Relaxed surfaces of Ge4AsTe5 (Immm)

Miller indices refer to the conventional cell with roughly a = 4.2 Å, b = 5.9 Å, c = 21.3 Å. A slab's termination, or an adsorbate's site, needn't be the most stable one. Unless it was free, the lattice is the bulk crystal's, which may come from another functional.

A (103) slab (6 As, 24 Ge and 30 Te atoms), relaxed in r2SCAN+rVV10 with the first 24 atoms held:
60
Lattice="11.8869 0 0 -2.9717 12.1088 0 0 0 25.0446" pbc="T T F"
Ge 0 4.864 10.721
Te 2.972 4.881 10.732
Ge 5.943 4.864 10.721
Te 8.915 4.881 10.732
Te 0 1.98 11.425
Ge 2.972 1.997 11.436
Te 5.943 1.98 11.425
Ge 8.915 1.997 11.436
Te 0 11.267 12.167
Ge 2.972 11.25 12.157
Te 5.943 11.267 12.167
Ge 8.915 11.25 12.157
Ge 0 8.383 12.872
Te 2.972 8.366 12.861
Ge 5.943 8.383 12.872
Te 8.915 8.366 12.861
Te 0 5.527 13.592
As 2.972 5.527 13.592
Te 5.943 5.527 13.592
As 8.915 5.527 13.592
Ge 0 2.67 14.313
Te 2.972 2.687 14.323
Ge 5.943 2.67 14.313
Te 8.915 2.687 14.323
Te 3.125 7.028 7.217
Ge 0.376 7.02 7.292
Te -0.072 4.391 7.828
Te 5.934 4.197 7.946
Ge 3.22 4.324 8.046
Ge 9.203 5.203 7.993
Te 8.884 1.424 8.641
Te 2.949 1.272 8.698
Ge 6.166 1.563 8.69
Ge 0.198 1.181 8.77
Te 8.863 10.6 9.196
Te 2.967 10.545 9.268
Ge 6.09 10.842 9.413
As 9.285 7.361 9.479
Ge 0.107 10.693 9.481
As 3.34 7.884 9.753
Te -0.021 7.673 9.954
Te 5.978 7.711 10.032
Te 3.016 11.928 15.012
Te 8.928 11.985 14.975
Ge 6.233 11.902 15.153
Ge 0.279 11.978 15.254
Ge 9.067 9.004 15.508
Ge 3.057 8.857 15.588
Te -0.035 9.114 15.74
Te 5.87 9.065 15.842
Te 8.835 6.243 16.249
Ge 6.079 6.328 16.233
Ge 0.116 6.114 16.285
Te 2.88 6.113 16.297
As 3.215 2.064 16.894
As 9.221 3.136 17.055
Te -0.07 3.334 17.126
Te 5.648 3.013 17.262
Ge 6.274 0.414 17.705
Te 9.003 0.602 17.857

A (103) slab (3 As, 12 Ge and 15 Te atoms), relaxed in r2SCAN+rVV10 with the first 10 atoms held:
30
Lattice="5.9435 0 0 -2.9717 12.1088 0 0 0 24.3405" pbc="T T F"
Te 0 4.174 10.721
Ge 2.972 4.191 10.732
Ge 0 1.335 11.453
Te 2.972 1.353 11.463
Ge 0 10.577 12.167
Te 2.972 10.56 12.157
Te 0 7.721 12.888
As 2.972 7.721 12.888
Ge 0 4.864 13.609
Te 2.972 4.881 13.619
Te 0.021 6.291 7.074
Ge 2.769 6.144 7.344
Te 2.996 3.446 7.777
Ge -0.19 3.682 7.96
Te -0.038 0.539 8.646
Ge 2.785 0.666 8.811
As 2.64 10.026 8.833
Te 0.034 9.917 9.303
Ge -0.122 7.073 9.697
Te 3.019 7.02 9.908
Te -0.005 2.042 14.361
Ge 3.115 2.011 14.491
Ge 3.066 11.151 14.839
Te -0.047 11.324 15.149
Ge 0.123 8.517 15.499
Te 2.925 8.367 15.552
Te -0.027 5.483 16.518
As 3.28 5.345 16.765
Ge 0.215 2.819 16.984
Te 2.989 2.787 17.212

A (105) slab (4 As, 16 Ge and 20 Te atoms), relaxed in r2SCAN+rVV10 with the first 20 atoms held:
40
Lattice="5.9435 0 0 -2.9717 14.7468 0 0 0 23.1418" pbc="T T F"
Te 0 2.827 10.08
Ge 2.972 2.841 10.094
Ge 0 5.795 10.1
Te 2.972 5.81 10.114
Te 0 8.742 10.096
As 2.972 8.742 10.096
Ge 0 11.688 10.093
Te 2.972 11.674 10.079
Ge 2.972 14.642 10.098
Te 0 14.656 10.113
Ge 0 2.793 13.049
Te 0 5.739 13.045
As 2.972 5.739 13.045
Ge 0 8.685 13.042
Te 2.972 8.671 13.028
Ge 2.972 11.64 13.047
Ge 0 14.585 13.043
Te 2.972 14.571 13.029
Te 2.972 2.807 13.063
Te 0 11.654 13.062
Te 2.941 8.844 7.148
Te 2.982 2.913 7.175
Te -0.035 5.828 7.227
As 2.997 11.445 7.193
Te -0.041 11.687 7.19
Te -2.933 14.666 7.199
Ge 0.101 2.671 7.32
Ge 3.043 5.611 7.292
Ge -0.025 8.582 7.344
Ge -0.086 14.441 7.346
Ge 0.086 0.039 15.796
Ge 0.025 5.899 15.798
Ge 2.901 8.87 15.849
Ge -0.101 11.81 15.822
As 2.947 3.036 15.948
Te 0.035 8.652 15.915
Te -0.039 14.561 15.943
Te 0.041 2.793 15.952
Te 3.003 5.636 15.994
Te 2.961 11.568 15.966

A (112) slab (4 As, 16 Ge and 20 Te atoms), relaxed in r2SCAN+rVV10 with the first 16 atoms held:
40
Lattice="7.2826 0 0 -1.2093 10.8889 0 0 0 27.6223" pbc="T T F"
Te 3.635 0.313 11.358
Ge 4.851 6.765 11.694
Te -0.007 2.319 12.025
As 1.209 8.722 12.344
Te 3.635 4.237 12.663
Ge 4.851 10.679 12.994
Te -0.007 6.243 13.33
Ge 2.419 1.758 13.649
Te 3.635 8.18 13.974
Ge 6.06 3.714 14.299
Te -0.007 10.118 14.618
Ge 2.419 5.682 14.953
Te 4.844 1.235 15.285
As 6.06 7.639 15.603
Te 1.203 3.153 15.922
Ge 2.419 9.596 16.254
Ge 0.031 3.746 7.369
Ge 3.78 6.047 7.711
As 4.097 8.539 7.919
Te 6.135 1.435 8.113
Ge -0.787 7.977 8.341
Te 2.384 3.288 8.765
Te 6.031 5.364 9.269
Ge 1.087 1.004 9.805
Te 2.621 7.368 9.83
Ge 4.883 2.587 10.319
Te 6.243 9.192 10.776
Ge 1.414 4.626 11.011
Te 4.838 5.151 16.531
Ge 0.183 0.665 17.209
Te 1.09 7.175 17.186
Ge 3.827 2.46 17.799
Te 4.972 9.06 17.819
Ge 0.084 4.332 18.371
Te 2.594 0.117 18.506
As 3.783 6.093 18.947
Te 6.193 1.992 19.265
Ge -0.219 8.24 19.395
Te 2.48 3.994 19.843
Te 5.945 5.898 20.393

A (017) slab (8 As, 32 Ge and 40 Te atoms), relaxed in r2SCAN+rVV10 with the first 30 atoms held:
80
Lattice="8.417 0 0 2.1043 23.2271 0 0 0 24.8362" pbc="T T F"
Te 2.104 11.554 10.589
Te 6.313 11.554 10.589
Ge 2.104 21.387 10.834
Ge 6.313 21.387 10.834
Te 4.209 7.984 11.096
Te 8.417 7.984 11.096
Ge 4.209 17.809 11.358
Ge 8.417 17.809 11.358
Te 2.104 4.414 11.603
Te 6.313 4.414 11.603
Ge 2.104 14.225 11.893
Ge 6.313 14.225 11.893
Te 4.209 0.812 12.174
Te 8.417 0.812 12.174
As 4.209 10.646 12.418
As 8.417 10.646 12.418
Te 4.209 20.479 12.662
Te 8.417 20.479 12.662
Ge 2.104 7.067 12.943
Ge 6.313 7.067 12.943
Te 2.104 16.877 13.233
Te 6.313 16.877 13.233
Ge 4.209 3.483 13.478
Ge 8.417 3.483 13.478
Te 4.209 13.307 13.74
Te 8.417 13.307 13.74
Ge 4.209 23.132 14.002
Ge 8.417 23.132 14.002
Te 2.104 9.737 14.247
Te 6.313 9.737 14.247
As 2.143 22.385 7.114
Ge 3.5 20.206 7.276
Te 4.206 9.746 7.371
Te 8.411 9.757 7.366
Ge 8.335 19.624 7.723
Te 2.096 6.237 7.823
Te 6.325 6.249 7.824
Ge 2.122 16.24 8.239
Ge 6.356 16.256 8.283
Te 4.194 2.839 8.392
Te 8.389 2.835 8.392
Te 8.411 22.163 8.65
Te 4.201 22.357 8.744
Ge 4.204 12.1 8.759
Ge 8.425 12.103 8.762
Ge 2.102 8.831 8.953
Ge 6.318 8.831 8.958
Te 2.085 18.834 9.287
Te 6.308 18.775 9.346
As 4.203 5.356 9.354
As 8.414 5.365 9.364
Te 4.219 15.342 9.831
Te 8.472 15.321 9.853
Ge 6.292 2.047 10.102
Ge 2.075 2.059 10.095
Ge 2.133 19.232 14.742
Ge 6.334 19.245 14.734
Te 8.407 5.949 15.005
Te 4.153 5.971 14.983
Te 2.123 2.458 15.549
Te 6.317 2.516 15.491
As 4.212 15.926 15.473
As 8.422 15.936 15.482
Ge 2.106 12.461 15.884
Ge 6.308 12.461 15.878
Ge 4.2 9.189 16.074
Ge 8.421 9.192 16.077
Te 2.112 22.162 16.092
Te 6.318 22.356 16.186
Te 4.236 18.457 16.444
Te 8.432 18.453 16.445
Ge 6.269 5.035 16.553
Ge 2.086 5.051 16.597
Te 6.3 15.042 17.013
Te 2.113 15.055 17.013
Ge 4.291 1.668 17.113
Te 4.214 11.535 17.47
Te 8.42 11.545 17.465
Ge 0.708 1.086 17.561
As 4.17 22.134 17.722

A (001) slab (4 As, 16 Ge and 20 Te atoms), relaxed in r2SCAN+rVV10 with the first 20 atoms held:
40
Lattice="5.9435 0 0 0 8.417 0 0 0 34.9463" pbc="T T F"
Ge 0 0 13.359
Te 2.972 0 13.379
Ge 0 4.209 13.359
Te 2.972 4.209 13.379
Te 0 2.104 15.421
As 2.972 2.104 15.421
Te 0 6.313 15.421
As 2.972 6.313 15.421
Ge 0 0 17.483
Te 2.972 0 17.463
Ge 0 4.209 17.483
Te 2.972 4.209 17.463
Te 0 2.104 19.577
Ge 2.972 2.104 19.557
Te 0 6.313 19.577
Ge 2.972 6.313 19.557
Ge 0 0 21.618
Te 2.972 0 21.598
Ge 0 4.209 21.618
Te 2.972 4.209 21.598
Te 0 6.313 7.085
Ge 2.972 6.313 7.4
Ge 0 4.419 9.135
Ge 0 8.206 9.135
Te 2.972 4.216 9.164
Te 2.972 8.41 9.164
Ge 2.972 6.313 11.114
Te 0 6.313 11.181
Te 0 2.104 11.314
Ge 2.972 2.104 11.421
Ge 2.972 2.104 23.548
Te 0 2.104 23.644
Te 0 6.313 23.711
Ge 2.972 6.313 23.858
Te 2.972 0.01 25.802
Te 2.972 4.198 25.802
As 0 4.331 25.82
As 0 8.295 25.82
Ge 2.972 6.313 27.527
Te 0 6.313 27.651

A (125) slab (5 As, 20 Ge and 25 Te atoms), relaxed in r2SCAN+rVV10 with the first 10 atoms held:
50
Lattice="10.3039 0 0 3.4426 11.9834 0 0 0 22.6578" pbc="T T F"
Ge 3.428 1.108 11.33
Te 8.58 1.125 11.34
Te 5.147 3.482 11.317
Ge 10.299 3.499 11.327
Te 1.714 5.92 11.341
Ge 6.866 5.902 11.331
As 3.433 8.295 11.329
Te 8.585 8.295 11.329
Te 5.152 10.671 11.316
Ge 10.304 10.688 11.327
As 11.26 10.574 6.822
Ge 3.048 9 6.873
Te 8.696 1.045 7.065
Te 5.165 3.543 7.13
Te 1.719 5.947 7.156
Te 8.509 8.338 7.227
Te 5.156 10.735 7.158
Ge 3.529 1.321 7.319
Ge 10.497 3.775 7.281
Ge 7.002 6.11 7.392
Ge 6.887 2.283 8.963
As 6.814 9.629 9.048
Ge 3.557 4.762 9.107
Ge 10.308 7.155 9.105
Ge 0.042 0.026 9.202
Te 1.713 2.343 9.171
Te 8.612 4.672 9.187
Te 12.046 9.528 9.199
Te 8.471 11.954 9.194
Te 5.204 7.087 9.281
Te 11.966 9.504 13.377
Te 1.71 2.264 13.487
Ge 3.382 4.581 13.456
Te 8.699 4.637 13.464
Te 5.124 7.062 13.459
Te 8.558 11.918 13.471
As 10.356 6.962 13.61
Ge 6.862 9.435 13.553
Ge 13.613 11.828 13.55
Ge 6.841 2.325 13.695
Ge 10.198 3.286 15.339
Ge 10.168 10.48 15.265
Ge 3.23 0.832 15.377
Te 8.661 8.252 15.431
Te 8.563 1.064 15.528
Te 1.71 5.856 15.5
Te 5.148 10.643 15.501
Te 5.032 3.562 15.593
As 5.91 6.016 15.836
Ge 3.818 7.59 15.785

A (013) slab (6 As, 24 Ge and 30 Te atoms), relaxed in r2SCAN+rVV10 with the first 22 atoms held:
60
Lattice="4.2085 0 0 0 27.2949 0 0 0 27.7601" pbc="T T F"
Te 0 9.706 11.63
Te 2.104 23.354 11.63
Ge 0 4.634 12.082
Ge 2.104 18.281 12.082
Te 2.104 13.194 12.546
Te 0 26.841 12.546
Ge 2.104 8.145 12.977
Ge 0 21.792 12.977
Te 2.104 3.088 13.415
Te 0 16.736 13.415
As 0 11.648 13.88
As 2.104 25.295 13.88
Te 0 6.56 14.345
Te 2.104 20.207 14.345
Ge 0 1.503 14.783
Ge 2.104 15.15 14.783
Te 2.104 10.102 15.214
Te 0 23.749 15.214
Ge 2.104 5.014 15.678
Ge 0 18.662 15.678
Te 0 13.589 16.13
Te 2.104 27.236 16.13
Te 2.104 19.601 7.134
Ge 0 0.807 7.77
Ge 2.104 14.44 7.819
Te 0 22.924 8.013
Te 2.104 9.125 8.072
Ge 0 18.177 8.366
Ge 2.104 4.444 8.651
Te 0 12.91 8.826
Te 2.104 26.637 8.874
As 0 7.636 9.057
As 2.104 21.449 9.088
Te 0 2.796 9.702
Te 2.104 16.242 9.902
Ge 2.104 10.959 10.155
Ge 0 24.646 10.224
Te 0 19.768 10.629
Te 2.104 6.151 10.732
Ge 0 14.735 11.098
Ge 2.104 0.941 11.26
Ge 0 8.707 16.501
Ge 2.104 22.208 16.662
Te 0 3.497 17.028
Te 2.104 17.175 17.132
Ge 2.104 12.297 17.536
Ge 0 25.984 17.605
Te 0 20.701 17.858
Te 2.104 6.852 18.058
As 2.104 2.012 18.704
As 0 15.494 18.672
Te 0 10.306 18.886
Te 2.104 24.033 18.934
Ge 0 5.204 19.109
Ge 2.104 18.766 19.394
Te 0 0.523 19.688
Te 2.104 14.019 19.747
Ge 0 22.503 19.941
Ge 2.104 8.841 19.99
Te 0 17.342 20.626

A (101) slab (3 As, 12 Ge and 15 Te atoms), relaxed in r2SCAN+rVV10 with the first 10 atoms held:
30
Lattice="5.9435 0 0 -2.9717 10.5451 0 0 0 25.8167" pbc="T T F"
Te 0 1.581 11.254
Ge 2.972 1.601 11.258
Te 0 5.633 12.079
Ge 2.972 5.652 12.083
Te 0 9.705 12.908
As 2.972 9.705 12.908
Ge 0 3.213 13.734
Te 2.972 3.233 13.738
Ge 0 7.265 14.559
Te 2.972 7.285 14.563
Te 0 2.37 7.16
Ge 2.972 2.405 7.369
Te 0 6.501 7.955
Ge 2.972 6.447 8.107
Te 2.972 0.078 8.742
As 0 0.209 8.665
Ge 0 4.162 9.381
Te 2.972 4.09 9.56
Ge 0 7.932 10.396
Te 2.972 8.042 10.359
Ge 2.972 0.933 15.421
Te 0 0.824 15.458
Te 0 4.776 16.257
Ge 2.972 4.704 16.436
Te 0 8.788 17.075
As 2.972 8.657 17.152
Ge 0 2.419 17.71
Te 2.972 2.365 17.862
Ge 0 6.461 18.447
Te 2.972 6.496 18.657

A (114) slab (4 As, 16 Ge and 20 Te atoms), relaxed in r2SCAN+rVV10 with the first 16 atoms held:
40
Lattice="7.2826 0 0 1.2228 12.408 0 0 0 25.4303" pbc="T T F"
Ge 2.419 6.519 10.561
Te 1.203 3.851 10.85
Ge 7.269 1.183 11.138
Te 7.276 10.897 11.409
Ge 6.06 8.246 11.71
Te 4.844 5.552 11.98
As 3.628 2.901 12.28
Te 2.412 0.249 12.58
Ge 2.419 9.963 12.851
Te 1.203 7.312 13.151
Ge 7.269 4.618 13.422
Te 6.053 1.95 13.71
Ge 6.06 11.69 13.999
Te 4.844 8.995 14.27
Ge 3.628 6.345 14.57
Te 2.412 3.65 14.841
Ge 6.029 1.239 7.32
Te 6.028 11.193 7.424
Te 3.737 5.749 8.012
Ge 4.858 8.221 7.952
Ge 2.118 3.025 8.423
Te 1.079 0.472 8.546
As 5.911 4.535 8.934
Ge 8.148 10.096 8.862
Te 7.219 7.488 9.079
Te 4.682 2.249 9.564
Ge 4.896 11.697 9.948
Te 3.627 9.245 10.252
As 1.306 0.92 15.304
Te 1.158 10.805 15.392
Ge 7.522 7.925 15.902
Te 6.135 5.451 15.998
Ge 5.077 2.51 16.262
Te 3.784 0.017 16.65
Ge 3.809 9.56 16.78
Ge 1.109 4.382 17.161
Te 2.533 7.139 17.178
Te 7.39 1.839 17.586
As 7.264 11.212 17.819
Te 6.109 8.902 18.172
